Relaxed point defects in BeGeP2 (I-42d)

Each is one defect in a periodic cell, named by the atoms that it adds and removes. Nearby atoms may have rearranged, and its site needn't be the most stable one. Unless it was free, the lattice is the bulk crystal's, which may come from another functional.

One P vacancy (Be12Ge12P23, charge +1), relaxed in r2SCAN+rVV10:
47
Lattice="2.5865 -7.7594 -5.1868 2.5865 7.7594 -5.1868 7.7594 -2.5865 5.1868" pbc="T T T"
Be 5.196 -2.628 -7.744
Be 4.972 2.803 -7.596
P 6.481 -1.314 -6.597
P 3.877 1.405 -6.489
P 3.926 -3.856 -6.369
Be 7.751 -2.554 -5.266
Be 2.626 -2.599 -5.201
Ge 5.194 0.004 -5.194
Ge 10.307 -0.005 -5.2
Ge 5.171 5.172 -5.162
Ge 5.189 -5.343 -5
P 6.617 -3.868 -3.897
P 3.766 -1.299 -3.9
P 8.895 -1.298 -3.91
P 6.593 1.304 -3.885
P 3.741 3.862 -3.883
P 11.765 -3.923 -3.849
Ge 5.179 -7.576 -2.774
Be 7.801 -5.143 -2.599
Ge 5.198 -2.573 -2.605
Ge 10.328 -2.577 -2.613
Be 2.627 0.002 -2.603
Be 7.764 0.002 -2.616
Ge 5.159 2.58 -2.573
Ge 10.315 2.6 -2.602
Be 7.751 5.181 -2.59
P 9.042 -9.156 -1.302
P 6.482 -6.291 -1.324
P 3.896 -3.997 -1.295
P 9.087 -4.015 -1.288
P 1.324 -1.167 -1.314
P 6.508 -1.172 -1.31
P 3.898 1.121 -1.255
P 9.048 1.158 -1.303
P 6.469 4.014 -1.304
Be 10.126 4.932 -0.205
Be 5.179 -5.173 -0.009
Ge 7.788 -2.583 -0.002
Be 5.23 -0.033 -0.024
Be 10.344 0.005 -0.01
Ge 7.742 2.566 -0.008
P 9.166 -6.451 1.258
P 6.323 -3.851 1.28
P 4.021 -1.266 1.273
P 9.215 -1.297 1.303
P 6.348 1.273 1.314
Ge 7.803 -0.001 2.599

One P vacancy (Be12Ge12P23, charge -1), relaxed in r2SCAN+rVV10:
47
Lattice="2.5865 -7.7594 -5.1868 2.5865 7.7594 -5.1868 7.7594 -2.5865 5.1868" pbc="T T T"
Be 5.22 -2.576 -7.777
Be 5.081 2.707 -7.641
P 3.924 -3.703 -6.526
P 6.523 -1.47 -6.451
P 3.921 1.376 -6.476
Be 7.751 -2.651 -5.168
Be 2.621 -2.581 -5.241
Ge 5.229 -0.065 -5.18
Ge 10.32 0.009 -5.2
Be 2.624 2.585 -5.195
Ge 4.892 -5.321 -5.056
P 6.55 -3.953 -3.93
P 11.81 -3.863 -3.889
P 3.752 -1.304 -3.887
P 8.918 -1.312 -3.892
P 6.609 1.301 -3.888
P 3.777 3.878 -3.896
Ge 4.903 -7.608 -2.717
Be 7.731 -5.178 -2.606
Ge 5.22 -2.602 -2.63
Ge 10.348 -2.591 -2.603
Be 2.642 0.028 -2.601
Be 7.77 -0.002 -2.606
Ge 5.167 2.568 -2.567
P 9.077 -9.136 -1.306
P 6.449 -6.371 -1.336
P 3.928 -4.01 -1.288
P 9.04 -4.014 -1.305
P 1.363 -1.159 -1.304
P 6.462 -1.145 -1.299
P 3.841 1.208 -1.255
P 9.086 1.16 -1.306
P 6.495 4.013 -1.301
Be 10.237 5.048 -0.167
Be 5.222 -5.202 -0.016
Ge 2.648 -2.572 0.043
Ge 7.768 -2.565 -0.009
Be 5.14 0.005 -0.022
Ge 7.777 2.582 -0.011
P 9.235 -6.483 1.265
P 6.347 -3.869 1.294
P 9.203 -1.28 1.298
P 6.33 1.298 1.275
P 3.989 -1.229 1.35
Ge 7.796 -5.163 2.583
Be 5.181 -2.567 2.586
Ge 7.793 0.066 2.579

One Be vacancy (Be11Ge12P24, charge -2), relaxed in r2SCAN+rVV10:
47
Lattice="2.5865 -7.7594 -5.1868 2.5865 7.7594 -5.1868 7.7594 -2.5865 5.1868" pbc="T T T"
Be 5.15 -2.57 -7.813
P 3.886 -3.75 -6.495
P 6.474 -1.421 -6.498
P 3.877 1.418 -6.49
Be 7.77 -2.579 -5.202
Ge 5.172 -0.01 -5.197
Ge 5.13 -5.192 -5.145
P 3.697 -6.546 -3.958
P 6.602 -3.865 -3.898
P 11.825 -3.811 -3.944
P 3.739 -1.296 -3.886
P 8.939 -1.298 -3.891
P 6.594 1.288 -3.882
P 3.754 3.881 -3.899
Ge 5.154 -7.714 -2.627
Be 2.625 -5.216 -2.629
Be 7.754 -5.175 -2.6
Ge 5.168 -2.597 -2.592
Ge 10.37 -2.633 -2.619
Be 2.557 -0.031 -2.573
Be 7.776 -0.007 -2.596
Ge 5.168 2.593 -2.583
P 6.469 -6.337 -1.289
P 3.883 -4.032 -1.291
P 9.042 -4.009 -1.286
P 6.471 -1.167 -1.292
P 3.859 1.166 -1.289
P 9.052 1.174 -1.292
P 6.484 4.011 -1.293
P 9.108 -9.228 -1.24
P 1.245 -1.139 -1.242
Ge 7.79 -7.789 -0.046
Be 5.184 -5.182 0
Be 10.346 -5.189 -0.012
Ge 2.578 -2.561 -0.039
Ge 7.757 -2.594 0.025
Be 5.164 -0.002 -0.009
Be 10.341 -0.005 -0.008
Ge 7.794 2.615 0.048
P 9.191 -6.49 1.291
P 6.335 -3.897 1.319
P 4.013 -1.293 1.307
P 9.174 -1.281 1.317
P 6.327 1.295 1.284
Ge 7.818 -5.166 2.61
Be 5.199 -2.563 2.61
Ge 7.703 -0.014 2.621

One Be vacancy (Be11Ge12P24, charge -1, atomic moments summing to 0.6 μB), loosely relaxed in r2SCAN+rVV10:
47
Lattice="2.5865 -7.7594 -5.1868 2.5865 7.7594 -5.1868 7.7594 -2.5865 5.1868" pbc="T T T"
Be 5.141 -2.561 -7.798
P 3.887 -3.755 -6.478
P 6.466 -1.421 -6.488
P 3.876 1.415 -6.493
Be 7.765 -2.581 -5.198
Ge 5.171 -0.001 -5.192
Be 7.764 2.57 -5.188
Ge 5.156 5.199 -5.175
Ge 5.149 -5.191 -5.142
P 3.719 -6.573 -3.972
P 6.608 -3.87 -3.886
P 11.813 -3.808 -3.939
P 3.742 -1.302 -3.888
P 8.931 -1.304 -3.88
P 6.592 1.294 -3.882
P 3.737 3.884 -3.887
Ge 5.163 -7.724 -2.603
Be 2.612 -5.228 -2.623
Be 7.759 -5.18 -2.591
Ge 5.176 -2.591 -2.592
Ge 10.36 -2.636 -2.607
Be 2.589 0.021 -2.602
Be 7.771 -0.002 -2.595
Ge 5.17 2.598 -2.587
Ge 10.351 2.586 -2.582
Be 7.765 5.16 -2.595
P 9.089 -9.235 -1.308
P 6.485 -6.348 -1.282
P 3.868 -4.023 -1.306
P 9.041 -4.018 -1.279
P 6.472 -1.164 -1.291
P 1.291 -1.13 -1.314
P 3.873 1.176 -1.289
P 9.038 1.175 -1.28
P 6.474 4.01 -1.287
Ge 7.798 -7.806 -0.006
Be 10.344 -5.189 -0.004
Ge 7.759 -2.59 0.014
Be 5.171 -0.002 -0.011
Be 10.347 0.003 -0.017
Ge 7.781 2.619 0.058
P 9.202 -6.483 1.306
P 6.326 -3.896 1.296
P 4.02 -1.281 1.311
P 9.181 -1.272 1.295
P 6.32 1.289 1.292
Ge 7.735 0 2.603

One Ge vacancy (Be12Ge11P24, charge -4), relaxed in r2SCAN+rVV10:
47
Lattice="2.5865 -7.7594 -5.1868 2.5865 7.7594 -5.1868 7.7594 -2.5865 5.1868" pbc="T T T"
Be 5.259 -2.559 -7.743
Ge 7.69 -0.108 -7.706
Be 5.103 2.544 -7.742
P 3.894 -3.744 -6.479
P 6.362 -1.339 -6.367
P 3.959 1.354 -6.378
Ge 5.181 -5.195 -5.179
Be 7.701 -2.553 -5.248
Be 2.612 -2.542 -5.161
Ge 10.315 -0.001 -5.167
Be 2.641 2.574 -5.25
Ge 5.187 5.139 -5.185
Be 2.588 7.742 -5.178
Be 7.723 2.52 -5.146
P 3.842 -1.217 -4.009
P 6.502 1.205 -3.987
P 3.749 -6.491 -3.868
P 6.579 -3.865 -3.885
P 8.882 -1.309 -3.898
P 3.752 3.861 -3.882
P 11.767 -3.861 -3.843
Ge 5.058 -2.547 -2.661
Be 2.638 -0.075 -2.657
Be 7.723 0.064 -2.658
Ge 5.277 2.546 -2.671
Be 7.75 -5.169 -2.601
Ge 10.393 -2.464 -2.527
P 9.047 -9.183 -1.293
P 6.454 -6.354 -1.312
P 3.884 -4.05 -1.286
P 9.064 -3.998 -1.312
P 1.307 -1.163 -1.294
P 6.462 -1.17 -1.345
P 3.893 1.172 -1.333
P 9.052 1.158 -1.283
P 6.447 4.039 -1.273
Ge 7.753 -2.581 -0.018
Be 5.18 -0.008 -0.048
Ge 7.775 2.625 -0.003
P 9.202 -6.455 1.277
P 6.329 -3.899 1.285
P 4.021 -1.279 1.279
P 9.207 -1.295 1.284
P 6.341 1.291 1.284
Ge 7.767 -5.183 2.591
Be 5.167 -2.594 2.581
Ge 7.78 -0.005 2.588

One Ge vacancy (Be12Ge11P24, charge -2, atomic moments summing to 1.1 μB), loosely relaxed in r2SCAN+rVV10:
47
Lattice="2.5865 -7.7594 -5.1868 2.5865 7.7594 -5.1868 7.7594 -2.5865 5.1868" pbc="T T T"
Be 5.206 -2.55 -7.763
Ge 7.728 -0.05 -7.769
Be 5.16 2.572 -7.793
P 3.893 -3.727 -6.475
P 3.957 1.402 -6.47
P 6.403 -1.335 -6.446
Ge 5.187 -5.164 -5.182
Be 2.651 -2.504 -5.161
Be 7.698 -2.545 -5.214
Ge 10.339 0.013 -5.177
Be 2.624 2.535 -5.197
Be 7.715 2.522 -5.194
Ge 5.174 5.145 -5.194
P 3.879 -1.173 -3.952
P 3.756 -6.472 -3.901
P 6.586 -3.853 -3.873
P 11.761 -3.875 -3.882
P 8.909 -1.307 -3.901
P 6.553 1.238 -3.908
P 3.738 3.867 -3.889
Be 7.762 -5.163 -2.603
Ge 5.084 -2.544 -2.635
Ge 10.383 -2.53 -2.557
Be 2.619 -0.073 -2.62
Be 7.725 -0.025 -2.619
Ge 5.173 2.542 -2.626
Ge 10.356 2.567 -2.592
Be 7.748 5.16 -2.608
P 9.041 -9.183 -1.298
P 6.465 -6.343 -1.317
P 3.88 -4.037 -1.296
P 9.069 -4.005 -1.298
P 1.288 -1.172 -1.286
P 6.46 -1.193 -1.303
P 3.864 1.148 -1.296
P 9.044 1.133 -1.305
P 6.43 4.018 -1.309
Ge 7.754 -2.604 0.002
Be 5.18 -0.012 -0.026
Ge 7.756 2.6 -0.011
Be 10.341 5.163 -0.004
P 9.213 -6.437 1.276
P 6.317 -3.918 1.299
P 4.018 -1.297 1.277
P 9.191 -1.314 1.314
P 6.336 1.287 1.291
Ge 7.775 0.004 2.6

One Ge vacancy (Be12Ge11P24, charge -3, atomic moments summing to 0.5 μB), loosely relaxed in r2SCAN+rVV10:
47
Lattice="2.5865 -7.7594 -5.1868 2.5865 7.7594 -5.1868 7.7594 -2.5865 5.1868" pbc="T T T"
Be 5.202 -2.562 -7.765
Ge 7.721 -0.056 -7.751
Be 5.149 2.551 -7.762
P 3.88 -3.74 -6.477
P 6.373 -1.345 -6.441
P 3.972 1.34 -6.437
Ge 5.195 -5.177 -5.196
Be 7.687 -2.532 -5.201
Ge 10.325 0.001 -5.172
Be 2.659 2.54 -5.198
Ge 5.178 5.139 -5.185
Be 2.59 7.746 -5.188
Be 2.608 -2.544 -5.149
Be 7.726 2.529 -5.14
P 3.837 -1.223 -4.003
P 6.519 1.207 -3.974
P 3.759 -6.473 -3.895
P 6.573 -3.856 -3.873
P 11.758 -3.866 -3.872
P 8.887 -1.289 -3.884
P 3.763 3.857 -3.868
Ge 5.272 2.534 -2.657
Be 7.751 -5.166 -2.601
Ge 5.059 -2.536 -2.649
Ge 10.369 -2.513 -2.556
Be 2.635 -0.079 -2.647
Be 7.731 0.064 -2.634
Ge 10.355 2.573 -2.593
Be 7.751 5.164 -2.598
P 9.048 -9.184 -1.295
P 6.457 -6.341 -1.304
P 3.89 -4.043 -1.279
P 9.055 -4.005 -1.3
P 1.304 -1.168 -1.292
P 6.46 -1.165 -1.333
P 9.07 1.143 -1.278
P 3.891 1.165 -1.33
P 6.427 4.05 -1.276
Ge 7.747 -2.58 -0.01
Be 5.176 -0.007 -0.04
Ge 7.761 2.612 -0.009
P 9.2 -6.463 1.286
P 6.328 -3.9 1.294
P 4.02 -1.289 1.282
P 9.203 -1.306 1.298
P 6.334 1.291 1.286
Ge 7.776 -0.001 2.586

One Ge vacancy (Be12Ge11P24, charge -1, atomic moments summing to 1.6 μB), relaxed in r2SCAN+rVV10:
47
Lattice="2.5865 -7.7594 -5.1868 2.5865 7.7594 -5.1868 7.7594 -2.5865 5.1868" pbc="T T T"
Be 5.186 -2.562 -7.766
Be 5.174 2.558 -7.779
Ge 7.728 -0.037 -7.75
P 3.886 -3.75 -6.488
P 6.437 -1.409 -6.441
P 3.905 1.433 -6.448
Ge 5.18 -5.172 -5.18
Be 2.608 -2.571 -5.203
Be 7.742 -2.569 -5.185
Ge 10.337 0 -5.183
Be 2.597 2.569 -5.18
Be 7.734 2.556 -5.21
Ge 5.177 5.156 -5.189
P 3.754 -6.481 -3.893
P 6.601 -3.872 -3.882
P 11.774 -3.869 -3.884
P 3.779 -1.262 -3.937
P 8.922 -1.304 -3.887
P 6.58 1.273 -3.917
P 3.74 3.878 -3.882
Be 7.76 -5.175 -2.602
Ge 5.146 -2.556 -2.631
Ge 10.379 -2.547 -2.554
Be 2.62 -0.002 -2.628
Be 7.733 -0.01 -2.621
Ge 5.185 2.556 -2.63
P 9.043 -9.19 -1.297
P 6.469 -6.341 -1.307
P 3.882 -4.013 -1.313
P 9.055 -4.011 -1.303
P 1.313 -1.171 -1.314
P 6.464 -1.17 -1.3
P 3.875 1.163 -1.299
P 9.045 1.15 -1.307
P 6.45 4.016 -1.312
Ge 7.755 -2.596 -0.004
Be 0.009 -0.006 -0.017
Be 5.17 -0.005 -0.016
Ge 7.76 2.6 -0.003
P 9.199 -6.467 1.294
P 6.322 -3.899 1.292
P 4.008 -1.293 1.293
P 9.177 -1.292 1.303
P 6.332 1.292 1.288
Ge 7.762 -5.183 2.584
Be 5.165 -2.595 2.579
Ge 7.754 0 2.593

One interstitial P atom (Be12Ge12P25, charge +1), loosely relaxed in r2SCAN+rVV10:
49
Lattice="2.5865 -7.7594 -5.1868 2.5865 7.7594 -5.1868 7.7594 -2.5865 5.1868" pbc="T T T"
Be 5.247 -2.678 -7.741
P 6.474 -1.407 -6.504
P 3.933 1.424 -6.492
P 3.931 -3.702 -6.435
Ge 5.35 -5.04 -5.231
Be 2.616 -2.522 -5.18
Be 7.821 -2.528 -5.235
Ge 5.205 0.014 -5.174
Be 2.622 2.561 -5.212
Ge 5.231 5.148 -5.11
P 6.708 -3.762 -3.88
P 3.772 -1.258 -3.859
P 8.972 -1.272 -3.935
P 6.655 1.287 -3.891
P 3.776 3.826 -3.886
P 11.603 -4.238 -3.782
P 4.019 -6.121 -3.731
Ge 5.227 -7.753 -2.556
Be 7.792 -5.122 -2.6
Ge 10.396 -2.58 -2.642
Ge 5.21 -2.549 -2.575
Be 2.614 0.043 -2.572
Be 7.803 -0.026 -2.617
Ge 5.227 2.565 -2.607
Be 2.6 -5.032 -2.5
Be 7.82 5.14 -2.539
P 9.035 -8.96 -1.344
P 6.428 -6.199 -1.313
P 9.083 -3.974 -1.293
P 1.395 -1.234 -1.301
P 6.508 -1.142 -1.281
P 9.077 1.121 -1.313
P 3.927 1.163 -1.278
P 6.499 3.998 -1.292
P 3.927 -3.961 -1.234
Ge 7.707 -7.587 -0.007
Be 5.181 -5.126 0.03
Ge 7.786 -2.574 0.014
Be 5.17 -0.059 0.011
Ge 7.653 2.434 -0.044
Be 10.284 4.368 0.056
P 9.906 -9.271 0.635
P 9.212 -6.392 1.299
P 6.366 -3.852 1.33
P 9.222 -1.281 1.307
P 6.253 1.235 1.311
P 4.064 -1.3 1.369
Ge 7.849 0.101 2.545
Ge 7.775 -5.172 2.593

One interstitial P atom (Be12Ge12P25, charge +3), loosely relaxed in r2SCAN+rVV10:
49
Lattice="2.5865 -7.7594 -5.1868 2.5865 7.7594 -5.1868 7.7594 -2.5865 5.1868" pbc="T T T"
Be 5.25 -2.492 -7.707
P 3.869 -3.807 -6.477
P 3.945 1.383 -6.534
P 6.504 -1.378 -6.444
Be 2.657 2.491 -5.314
Ge 5.2 -5.193 -5.159
Be 7.733 -2.577 -5.164
Ge 5.188 0.003 -5.154
Ge 10.313 0.023 -5.146
P 3.733 -6.459 -3.883
P 6.603 -3.882 -3.88
P 11.741 -3.862 -3.941
P 3.751 -1.302 -3.899
P 8.917 -1.299 -3.87
P 6.633 1.305 -3.875
P 3.882 3.895 -3.915
Ge 5.183 -7.717 -2.593
Be 2.601 -5.151 -2.618
Be 7.744 -5.175 -2.583
Ge 5.166 -2.6 -2.607
Ge 10.315 -2.597 -2.573
Be 7.729 -0.056 -2.595
Be 2.626 -0.011 -2.609
Be 7.732 5.159 -2.611
Ge 5.194 2.495 -2.528
P 6.464 -6.314 -1.278
P 3.872 -4.015 -1.299
P 9.041 -4.022 -1.29
P 6.438 -1.167 -1.303
P 1.283 -1.108 -1.327
P 3.859 1.125 -1.275
P 9.003 1.22 -1.331
P 6.371 4.075 -1.336
P 8.948 -9.26 -1.207
Ge 2.656 -2.476 -0.095
Ge 7.627 2.656 -0.063
Be 5.172 -5.152 -0.004
Be 10.34 -5.143 -0.012
Ge 7.72 -2.598 -0.043
Be 0.024 0.013 -0.007
Be 5.174 -0.02 -0.016
P 9.205 -6.46 1.291
P 6.323 -3.869 1.302
P 4.017 -1.267 1.319
P 9.145 -1.308 1.336
P 6.3 1.268 1.312
P 9.422 1.253 1.288
Ge 7.793 -5.139 2.56
Ge 7.613 -0.097 2.688

One interstitial P atom (Be12Ge12P25, charge -1), loosely relaxed in r2SCAN+rVV10:
49
Lattice="2.5865 -7.7594 -5.1868 2.5865 7.7594 -5.1868 7.7594 -2.5865 5.1868" pbc="T T T"
Be 5.187 -2.632 -7.784
P 6.464 -1.419 -6.498
P 3.882 1.447 -6.491
P 3.935 -3.765 -6.44
Ge 5.236 -5.198 -5.193
Be 7.784 -2.558 -5.234
Ge 5.175 0.015 -5.198
Be 2.581 2.569 -5.166
Be 2.642 7.694 -5.131
P 3.779 -6.479 -3.898
P 6.654 -3.874 -3.908
P 3.764 -1.355 -3.947
P 8.934 -1.294 -3.891
P 6.622 1.301 -3.903
P 3.743 3.861 -3.91
P 11.816 -3.885 -3.844
Ge 5.18 -2.625 -2.692
Ge 5.208 -7.77 -2.617
Be 2.602 -5.188 -2.611
Ge 10.363 -2.592 -2.588
Be 2.665 -0.179 -2.602
Be 7.743 -0.012 -2.602
Ge 10.307 2.55 -2.569
Ge 5.194 2.613 -2.621
Be 7.735 -5.096 -2.536
P 6.478 4.196 -1.466
P 6.432 -1.205 -1.382
P 3.843 1.143 -1.412
P 6.51 -6.36 -1.304
P 3.895 -4.031 -1.327
P 9.066 -4.018 -1.288
P 1.307 -1.201 -1.303
P 9.086 -9.305 -1.199
P 8.953 1.147 -1.198
Be 5.113 0.015 -0.136
Ge 7.736 2.831 -0.105
Ge 7.809 -7.784 0.006
Be 5.199 -5.181 -0.036
Be 10.337 -5.205 -0.031
Ge 2.6 -2.607 -0.008
Ge 7.781 -2.548 0.015
P 7.094 0.044 0.908
P 5.992 1.832 0.929
P 4.044 -1.248 1.211
P 9.195 -6.468 1.309
P 6.352 -3.884 1.268
P 9.411 -1.455 1.345
Be 5.242 -2.498 2.47
Ge 8.046 -0.292 2.842

One interstitial P atom (Be12Ge12P25, charge -3), loosely relaxed in r2SCAN+rVV10:
49
Lattice="2.5865 -7.7594 -5.1868 2.5865 7.7594 -5.1868 7.7594 -2.5865 5.1868" pbc="T T T"
Ge 7.752 0.001 -7.767
Be 5.113 -2.653 -7.739
P 3.95 1.475 -6.598
P 6.43 -1.448 -6.467
P 3.996 -3.602 -6.157
Be 7.78 -2.582 -5.206
Ge 5.113 0.029 -5.195
Ge 10.326 0.004 -5.158
Be 12.864 -2.628 -5.132
Be 2.601 -2.476 -5.068
Ge 5.339 -5.084 -5.046
P 3.787 -6.457 -3.91
P 11.755 -3.932 -3.858
P 8.882 -1.283 -3.868
P 6.599 1.326 -3.938
P 3.679 3.879 -3.937
P 6.812 -3.892 -3.773
P 3.596 -1.092 -3.804
Be 2.654 -5.147 -2.668
Ge 5.175 -2.519 -2.727
Be 7.875 -5.298 -2.607
Ge 10.346 -2.602 -2.6
Be 7.725 0.026 -2.626
Ge 5.163 2.635 -2.638
Be 2.34 0.267 -2.503
P 9.123 -4.165 -1.361
P 3.895 -3.977 -1.355
P 6.445 -1.128 -1.355
P 3.839 1.243 -1.35
P 9.022 1.188 -1.36
P 6.47 4.145 -1.409
P 6.483 -6.315 -1.303
P 1.233 -1.131 -1.29
P 8.949 -9.245 -1.205
Ge 7.721 -2.712 -0.223
Be 10.388 0.024 -0.163
Be 5.155 -5.146 -0.061
Be 5.104 0.016 -0.149
Ge 7.694 2.659 -0.091
Ge 2.569 -2.577 -0.031
P 9.35 -1.565 0.833
P 6.242 1.288 1.099
P 6.297 -3.854 1.225
P 4.016 -1.225 1.227
P 9.198 -6.432 1.296
P 8.23 0.308 1.303
Ge 7.724 -5.138 2.544
Be 5.191 -2.505 2.494
Ge 8.412 -0.51 3.383

One interstitial P atom (Be12Ge12P25, charge +2, atomic moments summing to 0.5 μB), loosely relaxed in r2SCAN+rVV10:
49
Lattice="2.5865 -7.7594 -5.1868 2.5865 7.7594 -5.1868 7.7594 -2.5865 5.1868" pbc="T T T"
Be 5.24 -2.633 -7.779
Ge 7.821 -0.083 -7.717
P 3.915 -3.706 -6.474
P 6.471 -1.448 -6.467
P 3.93 1.413 -6.463
Ge 5.317 -5.06 -5.259
Be 7.808 -2.58 -5.209
Be 2.63 -2.545 -5.193
Ge 5.224 0.007 -5.161
Be 2.629 2.579 -5.195
Ge 5.224 5.157 -5.132
P 12.299 -1.244 -4.286
P 11.73 -4.03 -3.857
P 6.682 -3.828 -3.868
P 3.784 -1.278 -3.876
P 8.938 -1.31 -3.892
P 6.656 1.289 -3.879
P 3.786 3.847 -3.882
P 3.998 -6.292 -3.801
Be 7.802 -5.165 -2.603
Ge 5.225 -2.552 -2.59
Ge 10.363 -2.604 -2.579
Be 2.646 0.028 -2.606
Be 7.798 -0.013 -2.593
Ge 5.222 2.565 -2.602
Be 7.767 5.09 -2.571
Be 2.621 -5.058 -2.491
P 9.044 -9.09 -1.31
P 6.423 -6.245 -1.34
P 3.943 -3.962 -1.256
P 9.064 -4.018 -1.275
P 1.408 -1.202 -1.336
P 6.51 -1.147 -1.279
P 9.092 1.132 -1.298
P 3.926 1.153 -1.288
P 6.49 3.978 -1.273
Be 10.287 4.762 -0.141
Ge 7.65 -7.63 0
Be 5.182 -5.15 0.02
Ge 7.79 -2.576 0.014
Be 5.2 -0.024 0.008
Ge 7.733 2.49 -0.017
P 9.203 -6.399 1.279
P 6.366 -3.864 1.313
P 4.088 -1.307 1.345
P 9.235 -1.294 1.3
P 6.326 1.247 1.322
Ge 7.764 -5.163 2.605
Ge 7.851 0.036 2.573

One interstitial Ge atom (Be12Ge13P24, charge +4), loosely relaxed in r2SCAN+rVV10:
49
Lattice="2.5865 -7.7594 -5.1868 2.5865 7.7594 -5.1868 7.7594 -2.5865 5.1868" pbc="T T T"
Ge 7.762 -0.001 -7.766
Be 5.178 2.549 -7.803
Be 5.207 -2.591 -7.684
P 3.862 -3.751 -6.485
P 6.426 -1.373 -6.453
P 3.895 1.469 -6.456
Ge 5.154 -5.151 -5.166
Be 7.674 -2.578 -5.176
Ge 10.354 -0.047 -5.216
Ge 5.124 0.005 -5.131
Ge 2.563 5.103 -5.122
P 3.758 -6.498 -3.889
P 6.584 -3.879 -3.88
P 11.66 -3.794 -3.889
P 3.7 -1.327 -3.859
P 8.928 -1.336 -3.904
P 6.629 1.272 -3.875
P 3.907 3.871 -3.772
Be 7.671 -0.147 -2.664
Be 2.654 0.108 -2.678
Be 7.721 -5.167 -2.586
Ge 5.168 -2.601 -2.598
Be 7.778 5.146 -2.596
Ge 5.246 2.423 -2.456
Ge 10.225 -2.5 -2.422
P 9.052 -9.211 -1.328
P 6.487 -6.367 -1.29
P 3.941 -4.108 -1.336
P 9.011 -4.045 -1.26
P 1.32 -1.328 -1.28
P 6.441 -1.173 -1.285
P 8.94 1.251 -1.333
P 6.374 4.096 -1.333
P 3.83 1.118 -1.225
Be 10.333 -10.278 -0.018
Be 5.206 -5.223 -0.017
Be 10.344 -5.181 -0.016
Ge 2.843 -2.665 0.036
Ge 7.746 -2.576 -0.01
Be 5.177 -0.014 0
Be 10.327 -0.032 0.009
Ge 7.512 2.672 0.035
P 9.219 -6.544 1.245
P 6.305 -3.866 1.256
P 4.072 -1.262 1.345
P 9.145 -1.263 1.311
P 6.258 1.273 1.334
Ge 7.754 -5.216 2.365
Ge 7.733 0.02 2.601

One interstitial Ge atom (Be12Ge13P24, charge +2), loosely relaxed in r2SCAN+rVV10:
49
Lattice="2.5865 -7.7594 -5.1868 2.5865 7.7594 -5.1868 7.7594 -2.5865 5.1868" pbc="T T T"
Be 5.281 -2.497 -7.703
P 3.933 1.394 -6.53
P 3.878 -3.798 -6.433
P 6.507 -1.364 -6.436
Be 2.657 2.506 -5.3
Ge 5.211 -5.194 -5.154
Be 7.735 -2.565 -5.166
Ge 5.173 0.012 -5.16
Ge 10.316 0.013 -5.141
P 3.749 -6.46 -3.877
P 6.624 -3.883 -3.88
P 11.741 -3.83 -3.923
P 3.755 -1.311 -3.895
P 8.904 -1.29 -3.864
P 6.618 1.301 -3.885
P 3.876 3.902 -3.924
Ge 5.196 -7.724 -2.591
Be 2.608 -5.157 -2.61
Be 7.769 -5.181 -2.588
Ge 5.184 -2.598 -2.608
Ge 10.315 -2.584 -2.576
Be 2.616 -0.033 -2.597
Be 7.724 -0.026 -2.602
Ge 5.178 2.53 -2.577
P 9.006 1.213 -1.364
P 6.346 4.109 -1.375
P 6.483 -6.319 -1.282
P 3.894 -4.014 -1.305
P 9.05 -4.026 -1.29
P 6.457 -1.167 -1.303
P 1.301 -1.138 -1.302
P 3.87 1.141 -1.295
P 8.944 -9.296 -1.184
Ge 2.666 -2.517 -0.058
Ge 7.614 2.708 -0.123
Be 5.177 -5.169 -0.009
Be 10.341 -5.164 -0.003
Ge 7.727 -2.609 -0.028
Be 0.039 0.002 0.007
Be 5.183 -0.006 -0.031
P 9.198 -6.465 1.303
P 6.321 -3.882 1.295
P 9.151 -1.358 1.328
P 4.036 -1.249 1.3
P 6.321 1.267 1.301
Ge 9.21 1.285 1.302
Ge 7.788 -5.14 2.567
Be 5.149 -2.591 2.556
Ge 7.613 -0.147 2.726

One interstitial Ge atom (Be12Ge13P24, charge +3, atomic moments summing to 0.6 μB), loosely relaxed in r2SCAN+rVV10:
49
Lattice="2.5865 -7.7594 -5.1868 2.5865 7.7594 -5.1868 7.7594 -2.5865 5.1868" pbc="T T T"
Ge 7.753 -0.007 -7.766
Be 5.167 2.558 -7.797
Be 5.178 -2.598 -7.701
P 3.867 -3.765 -6.475
P 6.441 -1.407 -6.465
P 3.885 1.456 -6.462
Ge 5.161 -5.168 -5.166
Be 7.698 -2.586 -5.18
Ge 5.143 -0.004 -5.163
Ge 10.342 -0.033 -5.201
Be 2.582 2.522 -5.162
Be 7.777 2.544 -5.208
Ge 2.58 5.161 -5.149
P 3.752 -6.49 -3.881
P 6.593 -3.886 -3.883
P 3.726 -1.317 -3.881
P 8.893 -1.296 -3.899
P 6.614 1.28 -3.889
P 11.66 -3.808 -3.815
P 3.862 3.82 -3.806
Be 7.671 -0.091 -2.655
Be 2.657 0.069 -2.666
Be 7.725 -5.174 -2.583
Ge 5.178 -2.596 -2.607
Be 7.772 5.146 -2.586
Ge 10.216 -2.486 -2.464
Ge 5.259 2.46 -2.474
P 9.042 -9.212 -1.305
P 6.473 -6.362 -1.289
P 3.929 -4.085 -1.338
P 9.014 -4.033 -1.269
P 1.349 -1.23 -1.328
P 6.444 -1.165 -1.289
P 8.966 1.208 -1.318
P 6.415 4.068 -1.302
P 3.852 1.127 -1.244
Be 10.329 -10.287 0.001
Be 10.346 -5.174 -0.02
Ge 2.798 -2.648 0.023
Ge 7.736 -2.585 -0.009
Be 5.17 -0.023 0.001
Ge 7.548 2.631 0.062
P 9.212 -6.52 1.253
P 6.291 -3.871 1.259
P 4.058 -1.273 1.347
P 9.147 -1.297 1.312
P 6.258 1.249 1.347
Ge 7.754 -5.194 2.39
Ge 7.742 -0.005 2.608
